Relaxed structures: I-42d CuAlTe2(110) on R-3m Sb2Te3(0001)

3 cells of CuAlTe2(110) on 10 of Sb2Te3(0001), with [1-11] along [10-10]; the film is strained by +3.0% and +1.0% in the plane and −1.4% along its normal. The learned potential PET-MAD placed the film on the substrate, for up to three pairs of terminations. DFT then relaxed up to 6 Å on each side of the interface, with the rest of the substrate held and the rest of the film rigid, and the same atoms of each slab alone.

The strained slab of I-42d CuAlTe2(110) alone (27 Al, 27 Cu and 54 Te atoms), relaxed in r2SCAN+rVV10:
108
Lattice="0 7.4168 0 -21.4103 0 0 0 0 30.72" pbc="T T F"
Te -17.173 1.059 6.675
Te -10.037 3.532 6.677
Te -2.899 6.005 6.678
Te -6.482 1.083 6.953
Te -20.754 3.556 6.954
Te -13.618 6.028 6.954
Cu -8.95 1.464 7.601
Cu -1.813 3.936 7.602
Cu -16.087 6.407 7.601
Al -19.46 1.395 7.705
Al -12.326 3.865 7.705
Al -5.189 6.337 7.703
Cu -16.605 2.152 8.913
Cu -9.461 4.626 8.915
Cu -2.322 7.099 8.915
Te -2.974 2.22 9.052
Te -13.851 2.283 9.092
Al -5.639 2.342 9.078
Te -17.249 4.693 9.052
Al -19.913 4.815 9.079
Te -6.712 4.755 9.092
Te -20.985 7.229 9.092
Te -10.112 7.165 9.052
Al -12.776 7.287 9.078
Te -17.305 1.038 11.139
Cu -19.932 1.054 11.106
Cu -12.795 3.525 11.105
Te -10.168 3.511 11.139
Cu -5.658 5.997 11.106
Te -3.031 5.983 11.139
Al -9.191 1.037 11.161
Te -6.519 1.034 11.212
Te -20.793 3.507 11.212
Al -2.054 3.509 11.161
Al -16.327 5.981 11.161
Te -13.656 5.979 11.212
Te -13.671 2.261 13.223
Te -6.534 4.733 13.223
Te -20.808 7.205 13.223
Al -16.342 2.302 13.269
Cu -5.621 2.302 13.258
Te -3.014 2.312 13.303
Cu -19.895 4.775 13.258
Te -17.288 4.785 13.303
Al -9.205 4.774 13.269
Cu -12.758 7.247 13.258
Al -2.068 7.246 13.269
Te -10.151 7.257 13.303
Te -6.581 1.076 15.324
Te -20.855 3.548 15.324
Te -13.718 6.021 15.324
Te -17.238 1.024 15.402
Al -19.909 1.065 15.357
Cu -9.189 1.065 15.363
Al -12.773 3.537 15.357
Te -10.102 3.496 15.402
Cu -2.052 3.538 15.363
Cu -16.326 6.01 15.363
Al -5.636 6.009 15.357
Te -2.965 5.968 15.402
Te -2.966 2.261 17.42
Te -17.239 4.733 17.42
Te -10.103 7.205 17.42
Cu -16.326 2.302 17.455
Te -13.72 2.312 17.5
Al -5.636 2.302 17.466
Al -19.91 4.774 17.466
Cu -9.19 4.775 17.455
Te -6.583 4.785 17.5
Al -12.773 7.246 17.466
Cu -2.053 7.247 17.455
Te -20.857 7.257 17.5
Te -17.278 1.079 19.509
Te -10.142 3.551 19.509
Te -3.005 6.024 19.509
Cu -19.888 1.037 19.649
Te -6.572 0.993 19.572
Al -9.243 1.066 19.55
Te -20.846 3.465 19.572
Cu -12.751 3.509 19.649
Al -2.106 3.538 19.55
Te -13.709 5.938 19.572
Al -16.38 6.01 19.55
Cu -5.614 5.981 19.649
Te -13.633 2.104 21.637
Al -16.27 2.309 21.643
Te -3.043 2.271 21.65
Te -6.497 4.576 21.637
Te -17.317 4.744 21.65
Al -9.133 4.782 21.643
Te -20.77 7.048 21.637
Te -10.18 7.216 21.65
Al -1.996 7.254 21.643
Cu -5.657 1.902 21.82
Cu -19.93 4.374 21.82
Cu -12.793 6.846 21.82
Al -19.741 1.655 22.92
Al -12.605 4.127 22.92
Al -5.468 6.599 22.92
Cu -8.924 1.455 23.103
Cu -1.787 3.927 23.103
Cu -16.061 6.399 23.103
Te -17.29 1.168 23.748
Te -10.154 3.64 23.748
Te -3.017 6.112 23.748
Te -6.606 1.127 24.058
Te -20.88 3.599 24.058
Te -13.743 6.072 24.058
